Relaxed structures from a DFT study of Fe on Si's site at the 90° Shockley partial in Si (Fd-3m)

They can include metastable forms and reference structures, such as a clean host or a free molecule. Learned potentials proposed many of the starting structures, and made any amorphous part.

The defect in the dipole's cell (FeSi575, charge -1, net moment 3 μB), relaxed in r2SCAN:
576
Lattice="18.8602 -18.9094 0.0129 21.0645 18.9094 -0.0214 0 0 15.3992" pbc="T T T"
Si 19.625 -16.15 0.011
Si 21.815 -15.348 0.016
Si 21.731 -12.99 0.012
Si 17.269 -12.216 0.012
Si 23.917 -12.16 0.013
Si 10.545 -9.87 0.015
Si 17.256 -9.848 0.011
Si 23.902 -9.817 0.011
Si 19.485 -9.056 0.011
Si 19.53 -6.694 0.013
Si 26.143 -6.694 0.007
Si 8.259 -5.881 0.009
Si 15.075 -5.899 0.006
Si 21.762 -5.898 0.011
Si 28.354 -5.931 0.031
Si 15.179 -3.533 0.007
Si 21.884 -3.54 0.011
Si 3.672 -2.754 0.015
Si 17.457 -2.76 0.008
Si 24.124 -2.742 0.003
Si 17.759 -0.411 0.017
Si 1.063 0.395 0.018
Si 20.002 0.394 0.001
Si 20.269 2.745 0.011
Si 27.013 2.718 -0.002
Si 7.333 2.79 0.001
Si 13.745 2.889 0.019
Si 22.517 3.543 0.013
Si 29.31 3.455 0.025
Si 36.167 3.516 -0.01
Si 15.956 3.596 0.01
Si 29.342 5.842 0.034
Si 16.017 5.931 0.01
Si 22.62 5.902 0.008
Si 31.592 6.637 -0.003
Si 18.228 6.704 0.005
Si 24.863 6.682 0.013
Si 18.249 9.05 0.003
Si 24.892 9.049 0.005
Si 11.642 9.057 -0.009
Si 13.851 9.811 0.024
Si 20.455 9.848 -0.002
Si 27.126 9.836 0.014
Si 20.418 12.204 -0.008
Si 27.101 12.21 0
Si 22.626 12.997 -0.008
Si 22.528 15.355 -0.014
Si 28.424 -3.588 0.051
Si 30.618 -2.817 0.136
Si 3.332 -0.396 0.075
Si 7.624 0.428 0.071
Si 13.828 12.142 0.053
Si 13.354 0.607 0.266
Si 31.174 -0.565 0.701
Si 11.138 0.612 1.257
Si 33.343 -0.622 1.696
Si 11.725 -3.425 1.807
Si 10.576 2.863 1.761
Si 16.292 -16.156 1.922
Si 18.498 -15.353 1.934
Si 18.408 -12.995 1.933
Si 25.019 -12.959 1.923
Si 13.883 -12.264 1.933
Si 20.618 -12.202 1.934
Si 13.89 -9.869 1.927
Si 20.596 -9.845 1.933
Si 27.188 -9.82 1.909
Si 16.131 -9.067 1.938
Si 29.407 -9.1 1.929
Si 9.429 -9.039 1.942
Si 22.805 -9.043 1.936
Si 29.41 -6.781 1.938
Si 16.174 -6.689 1.941
Si 22.843 -6.691 1.937
Si 9.436 -6.634 1.93
Si 18.423 -5.909 1.939
Si 25.058 -5.906 1.931
Si 11.69 -5.824 1.869
Si 25.158 -3.553 1.936
Si 4.829 -3.53 1.944
Si 18.537 -3.545 1.943
Si 33.762 -2.909 1.926
Si 20.792 -2.752 1.934
Si 14.066 -2.704 1.911
Si 21.062 -0.399 1.928
Si 27.621 -0.418 1.923
Si 23.331 0.395 1.89
Si 37.643 0.389 1.86
Si 16.973 2.747 1.939
Si 23.619 2.746 1.935
Si 4.065 2.762 1.93
Si 32.706 3.369 1.917
Si 19.199 3.54 1.938
Si 25.904 3.503 1.937
Si 6.218 3.607 1.904
Si 12.711 3.724 1.924
Si 32.707 5.789 1.915
Si 19.3 5.895 1.931
Si 25.983 5.879 1.934
Si 12.734 6.031 1.932
Si 14.951 6.727 1.936
Si 21.523 6.696 1.932
Si 8.338 6.766 1.863
Si 28.26 9.043 1.943
Si 14.957 9.053 1.942
Si 21.556 9.056 1.926
Si 17.154 9.84 1.927
Si 23.779 9.85 1.927
Si 17.116 12.183 1.919
Si 23.753 12.215 1.921
Si 19.304 12.99 1.915
Si 25.976 13.015 1.924
Si 19.199 15.343 1.898
Si 21.384 16.146 1.904
Si 21.034 18.501 1.896
Si 31.601 -6.011 2.011
Si 27.372 -2.778 1.964
Si 7.055 -2.704 1.954
Si 14.539 -0.376 2.013
Si 4.466 0.415 1.995
Si 16.761 0.393 1.965
Si 30.356 2.644 2.014
Si 28.241 6.649 1.966
Si 31.586 -3.683 2.064
Si 6.781 -0.338 2.105
Si 29.819 0.33 2.349
Si 11.239 -0.343 3.467
Si 34.282 0.338 3.669
Si 9.463 3.68 3.696
Si 26.089 -9.07 3.842
Si 12.776 -9.033 3.845
Si 12.797 -6.632 3.825
Si 10.663 -2.649 3.755
Si 24.311 -0.401 3.85
Si 36.575 -0.417 3.776
Si 1.068 0.402 3.824
Si 26.528 0.371 3.817
Si 33.975 2.701 3.814
Si 13.687 2.778 3.831
Si 36.197 3.528 3.826
Si 9.446 6.005 3.765
Si 31.603 6.634 3.85
Si 18.24 9.03 3.847
Si 24.907 9.068 3.85
Si 20.445 9.837 3.849
Si 20.411 12.194 3.84
Si 27.142 12.264 3.847
Si 22.616 12.989 3.841
Si 22.512 15.347 3.83
Si 18.11 16.143 3.83
Si 19.628 -16.147 3.859
Si 21.816 -15.345 3.866
Si 15.056 -13.014 3.853
Si 21.725 -12.994 3.86
Si 17.28 -12.216 3.858
Si 23.918 -12.196 3.857
Si 10.546 -9.871 3.861
Si 17.262 -9.851 3.858
Si 23.889 -9.852 3.857
Si 19.488 -9.062 3.859
Si 19.529 -6.701 3.86
Si 26.099 -6.742 3.854
Si 28.314 -6.039 3.856
Si 15.061 -5.872 3.865
Si 21.754 -5.904 3.861
Si 8.322 -5.799 3.863
Si 28.339 -3.73 3.868
Si 34.826 -3.627 3.871
Si 15.14 -3.495 3.872
Si 21.864 -3.549 3.86
Si 8.31 -3.384 3.854
Si 3.647 -2.76 3.857
Si 24.09 -2.757 3.858
Si 17.437 -2.747 3.871
Si 3.31 -0.402 3.858
Si 17.737 -0.398 3.929
Si 13.44 0.42 3.907
Si 20.008 0.393 3.886
Si 20.275 2.746 3.864
Si 26.986 2.704 3.89
Si 7.287 2.892 3.856
Si 15.907 3.541 3.86
Si 22.522 3.542 3.858
Si 29.349 5.829 3.914
Si 15.997 5.89 3.857
Si 22.627 5.907 3.855
Si 18.211 6.679 3.854
Si 24.871 6.693 3.853
Si 11.641 6.766 3.854
Si 11.64 9.085 3.86
Si 13.86 9.805 3.872
Si 27.145 9.874 3.857
Si 13.848 12.127 3.896
Si 16.026 12.943 3.858
Si 30.474 -2.868 4.001
Si 29.321 3.429 3.968
Si 7.694 0.602 4.122
Si 29.901 -0.623 4.537
Si 9.901 0.604 5.123
Si 27.708 -0.612 5.569
Si 10.44 2.848 5.629
Si 11.717 -3.434 5.741
Si 33.437 -0.432 5.688
Si 37.698 0.397 5.698
Si 8.351 6.745 5.716
Si 21.097 18.511 5.739
Si 16.288 -16.155 5.78
Si 18.495 -15.358 5.788
Si 18.405 -12.999 5.788
Si 25.015 -12.946 5.797
Si 13.936 -12.208 5.78
Si 20.615 -12.209 5.788
Si 20.587 -9.853 5.788
Si 13.915 -9.832 5.769
Si 27.194 -9.831 5.762
Si 22.796 -9.06 5.783
Si 29.401 -9.07 5.794
Si 9.429 -9.044 5.788
Si 16.151 -9.049 5.782
Si 16.188 -6.682 5.781
Si 22.824 -6.714 5.787
Si 29.403 -6.748 5.801
Si 9.435 -6.642 5.785
Si 31.611 -6.016 5.827
Si 18.434 -5.906 5.786
Si 25.035 -5.943 5.781
Si 11.686 -5.831 5.764
Si 25.101 -3.608 5.788
Si 4.809 -3.541 5.777
Si 18.548 -3.548 5.787
Si 27.309 -2.897 5.776
Si 20.799 -2.751 5.79
Si 33.712 -2.8 5.767
Si 7.022 -2.705 5.769
Si 14.03 -2.698 5.822
Si 21.082 -0.401 5.807
Si 4.294 0.407 5.817
Si 23.319 0.405 5.797
Si 16.96 2.742 5.79
Si 4.064 2.772 5.781
Si 23.604 2.756 5.791
Si 19.193 3.533 5.786
Si 25.876 3.531 5.792
Si 32.855 3.506 5.778
Si 6.224 3.628 5.8
Si 12.656 3.577 5.757
Si 12.701 5.922 5.764
Si 19.297 5.892 5.781
Si 25.971 5.899 5.786
Si 32.78 5.881 5.771
Si 14.919 6.676 5.78
Si 21.522 6.688 5.78
Si 28.225 6.676 5.805
Si 14.945 9.011 5.786
Si 21.553 9.05 5.774
Si 28.255 9.061 5.785
Si 17.149 9.803 5.774
Si 23.777 9.841 5.774
Si 17.129 12.143 5.765
Si 23.745 12.206 5.766
Si 19.309 12.984 5.765
Si 25.965 13.006 5.767
Si 19.222 15.342 5.754
Si 21.405 16.148 5.76
Si 31.589 -3.693 5.862
Si 6.51 -0.372 5.881
Si 16.611 0.399 5.859
Si 30.631 2.685 5.876
Si 14.281 -0.338 5.953
Si 31.259 0.376 6.121
Si 9.807 -0.374 7.31
Si 10.41 -2.681 7.596
Si 26.794 0.338 7.585
Si 34.514 0.366 7.594
Si 9.458 3.672 7.589
Si 9.437 5.995 7.643
Si 19.623 -16.15 7.719
Si 21.814 -15.35 7.719
Si 15.064 -12.999 7.713
Si 21.729 -12.992 7.715
Si 17.286 -12.204 7.716
Si 23.916 -12.163 7.714
Si 10.549 -9.862 7.715
Si 17.263 -9.838 7.714
Si 23.899 -9.82 7.711
Si 12.787 -9.052 7.697
Si 19.49 -9.052 7.714
Si 26.107 -9.04 7.688
Si 12.82 -6.666 7.676
Si 19.53 -6.691 7.717
Si 26.135 -6.7 7.705
Si 8.258 -5.879 7.708
Si 15.079 -5.896 7.709
Si 21.759 -5.899 7.715
Si 28.349 -5.938 7.724
Si 28.399 -3.594 7.73
Si 34.826 -3.644 7.659
Si 8.183 -3.506 7.697
Si 15.183 -3.53 7.71
Si 21.873 -3.54 7.72
Si 3.672 -2.752 7.719
Si 17.462 -2.758 7.715
Si 24.11 -2.748 7.715
Si 17.769 -0.41 7.73
Si 24.477 -0.404 7.667
Si 36.72 -0.413 7.652
Si 1.058 0.396 7.736
Si 20.018 0.392 7.725
Si 20.269 2.744 7.716
Si 27.028 2.702 7.678
Si 34.006 2.703 7.709
Si 7.331 2.791 7.701
Si 13.744 2.888 7.719
Si 29.334 3.448 7.734
Si 22.516 3.541 7.718
Si 36.214 3.544 7.701
Si 15.955 3.596 7.711
Si 29.358 5.844 7.714
Si 16.017 5.93 7.71
Si 22.619 5.901 7.71
Si 31.609 6.646 7.696
Si 11.642 6.736 7.684
Si 18.227 6.702 7.706
Si 24.861 6.682 7.713
Si 18.25 9.048 7.704
Si 11.643 9.059 7.692
Si 24.89 9.05 7.704
Si 13.859 9.793 7.708
Si 20.455 9.848 7.699
Si 27.123 9.844 7.708
Si 13.848 12.117 7.723
Si 20.42 12.204 7.694
Si 27.098 12.217 7.696
Si 16.031 12.929 7.676
Si 22.627 12.999 7.694
Si 22.529 15.358 7.691
Si 18.114 16.132 7.674
Si 30.615 -2.879 7.821
Si 3.329 -0.395 7.783
Si 7.619 0.428 7.769
Si 13.353 0.606 7.967
Si 31.181 -0.632 8.26
Si 11.135 0.612 8.955
Si 33.34 -0.622 9.349
Si 11.725 -3.424 9.507
Si 10.575 2.863 9.46
Si 16.295 -16.156 9.648
Si 18.5 -15.352 9.646
Si 18.41 -12.993 9.641
Si 25.019 -12.959 9.625
Si 13.89 -12.257 9.637
Si 20.62 -12.2 9.639
Si 13.893 -9.864 9.63
Si 20.599 -9.842 9.636
Si 27.187 -9.821 9.61
Si 16.134 -9.063 9.641
Si 29.403 -9.096 9.63
Si 9.43 -9.037 9.641
Si 22.809 -9.039 9.638
Si 29.406 -6.775 9.638
Si 16.177 -6.686 9.645
Si 22.85 -6.687 9.639
Si 9.436 -6.633 9.629
Si 18.428 -5.906 9.644
Si 25.066 -5.901 9.633
Si 11.69 -5.823 9.569
Si 4.829 -3.53 9.647
Si 25.171 -3.547 9.64
Si 33.775 -2.912 9.599
Si 14.066 -2.703 9.612
Si 20.802 -2.748 9.648
Si 21.109 -0.399 9.648
Si 27.661 -0.422 9.628
Si 23.405 0.387 9.626
Si 37.654 0.389 9.633
Si 16.972 2.75 9.641
Si 23.634 2.743 9.631
Si 4.065 2.762 9.634
Si 32.727 3.383 9.63
Si 19.198 3.541 9.64
Si 25.918 3.493 9.629
Si 6.218 3.608 9.606
Si 12.71 3.724 9.623
Si 32.715 5.8 9.62
Si 19.3 5.896 9.633
Si 25.989 5.873 9.626
Si 12.733 6.031 9.632
Si 14.951 6.727 9.635
Si 21.523 6.696 9.633
Si 28.242 6.656 9.646
Si 8.338 6.766 9.564
Si 28.26 9.048 9.628
Si 14.956 9.053 9.641
Si 21.555 9.057 9.627
Si 17.154 9.839 9.626
Si 23.779 9.85 9.627
Si 17.116 12.181 9.622
Si 23.752 12.214 9.622
Si 19.305 12.988 9.619
Si 25.975 13.014 9.625
Si 19.201 15.339 9.612
Si 21.385 16.145 9.614
Si 21.043 18.502 9.633
Si 31.621 -6.079 9.68
Si 31.633 -3.775 9.701
Si 18.544 -3.542 9.651
Si 27.392 -2.776 9.66
Si 7.054 -2.704 9.655
Si 14.538 -0.376 9.714
Si 4.467 0.416 9.7
Si 16.759 0.396 9.669
Si 30.378 2.68 9.719
Si 6.782 -0.338 9.806
Si 29.875 0.356 9.875
Si 11.236 -0.343 11.165
Si 9.464 3.679 11.395
Si 26.101 -9.052 11.543
Si 12.775 -9.033 11.547
Si 12.797 -6.632 11.525
Si 10.662 -2.649 11.455
Si 36.48 -0.43 11.503
Si 34.112 0.27 11.456
Si 1.081 0.403 11.544
Si 33.926 2.658 11.548
Si 13.686 2.778 11.53
Si 36.158 3.504 11.538
Si 9.447 6.004 11.465
Si 24.877 6.688 11.549
Si 18.237 9.032 11.549
Si 24.909 9.064 11.546
Si 20.409 12.193 11.545
Si 27.144 12.259 11.545
Si 22.616 12.987 11.544
Si 22.511 15.343 11.537
Si 18.091 16.143 11.534
Si 19.632 -16.146 11.568
Si 21.82 -15.34 11.57
Si 15.04 -13.033 11.56
Si 21.73 -12.988 11.563
Si 17.268 -12.225 11.563
Si 23.924 -12.187 11.559
Si 10.547 -9.87 11.562
Si 17.259 -9.857 11.561
Si 23.9 -9.84 11.559
Si 19.488 -9.061 11.561
Si 19.538 -6.699 11.563
Si 26.124 -6.717 11.556
Si 28.337 -5.991 11.562
Si 15.06 -5.872 11.566
Si 21.767 -5.896 11.565
Si 8.322 -5.801 11.563
Si 28.392 -3.666 11.574
Si 34.805 -3.624 11.573
Si 15.139 -3.495 11.573
Si 21.894 -3.539 11.568
Si 8.31 -3.386 11.553
Si 30.595 -2.945 11.622
Si 3.647 -2.763 11.562
Si 17.436 -2.745 11.573
Si 24.132 -2.741 11.572
Si 3.317 -0.404 11.568
Si 17.742 -0.397 11.628
Si 24.45 -0.394 11.587
Si 13.435 0.421 11.604
Si 20.017 0.393 11.585
Si 26.73 0.361 11.62
Si 20.281 2.746 11.561
Si 27.008 2.721 11.585
Si 7.289 2.892 11.556
Si 15.904 3.546 11.56
Si 22.531 3.54 11.554
Si 15.994 5.897 11.56
Si 22.631 5.905 11.552
Si 29.342 5.855 11.591
Si 31.598 6.636 11.552
Si 18.209 6.682 11.555
Si 11.64 6.766 11.553
Si 11.638 9.085 11.559
Si 13.859 9.801 11.575
Si 20.444 9.837 11.551
Si 27.148 9.868 11.553
Si 13.844 12.12 11.603
Si 16.018 12.945 11.555
Si 29.306 3.477 11.666
Si 7.698 0.602 11.822
Si 30.505 -0.627 11.918
Si 9.903 0.605 12.824
Si 10.442 2.848 13.329
Si 11.715 -3.435 13.44
Si 28.057 -0.485 13.423
Si 32.968 -0.517 13.396
Si 37.657 0.384 13.392
Si 8.351 6.744 13.415
Si 21.072 18.507 13.437
Si 16.272 -16.165 13.48
Si 18.484 -15.361 13.488
Si 18.403 -13 13.488
Si 25.017 -12.946 13.497
Si 13.898 -12.239 13.481
Si 20.615 -12.203 13.488
Si 13.901 -9.854 13.469
Si 20.597 -9.844 13.487
Si 27.192 -9.833 13.462
Si 16.139 -9.061 13.482
Si 29.396 -9.072 13.493
Si 9.428 -9.046 13.488
Si 22.809 -9.041 13.483
Si 29.395 -6.752 13.505
Si 16.184 -6.69 13.479
Si 22.856 -6.686 13.487
Si 9.435 -6.645 13.485
Si 31.599 -6.029 13.54
Si 18.432 -5.91 13.484
Si 25.075 -5.894 13.483
Si 11.684 -5.832 13.464
Si 18.55 -3.55 13.484
Si 4.813 -3.547 13.477
Si 25.2 -3.543 13.489
Si 20.804 -2.751 13.486
Si 27.43 -2.772 13.499
Si 33.686 -2.796 13.467
Si 7.024 -2.707 13.469
Si 14.026 -2.698 13.52
Si 21.098 -0.402 13.496
Si 4.307 0.408 13.518
Si 23.345 0.402 13.485
Si 30.476 2.572 13.546
Si 16.96 2.744 13.487
Si 4.069 2.772 13.481
Si 23.612 2.755 13.488
Si 32.732 3.43 13.481
Si 19.195 3.535 13.482
Si 25.882 3.533 13.491
Si 6.227 3.628 13.5
Si 12.657 3.578 13.456
Si 32.736 5.825 13.473
Si 12.701 5.923 13.464
Si 19.298 5.894 13.479
Si 25.973 5.899 13.484
Si 14.916 6.684 13.485
Si 21.525 6.688 13.477
Si 28.227 6.674 13.508
Si 14.938 9.022 13.497
Si 21.555 9.048 13.473
Si 28.254 9.056 13.485
Si 17.144 9.809 13.475
Si 23.78 9.837 13.473
Si 17.117 12.15 13.468
Si 23.747 12.202 13.466
Si 19.3 12.985 13.467
Si 25.968 12.998 13.468
Si 19.202 15.342 13.458
Si 21.39 16.146 13.461
Si 31.583 -3.716 13.585
Si 6.519 -0.373 13.582
Si 14.276 -0.337 13.649
Si 16.602 0.401 13.551
Fe 30.615 0.224 13.948
Si 9.811 -0.374 15.011
Si 34.331 0.307 15.2
Si 10.41 -2.681 15.297
Si 36.603 -0.417 15.305
Si 26.786 0.358 15.293
Si 9.46 3.672 15.288
Si 9.438 5.995 15.342
Si 15.044 -13.022 15.406
Si 12.781 -9.057 15.395
Si 26.109 -9.035 15.387
Si 12.818 -6.67 15.374
Si 34.793 -3.64 15.367
Si 8.185 -3.508 15.397
Si 24.471 -0.398 15.37
Si 33.946 2.663 15.382
Si 11.643 6.735 15.383
Si 16.016 12.936 15.381
Si 18.083 16.138 15.372
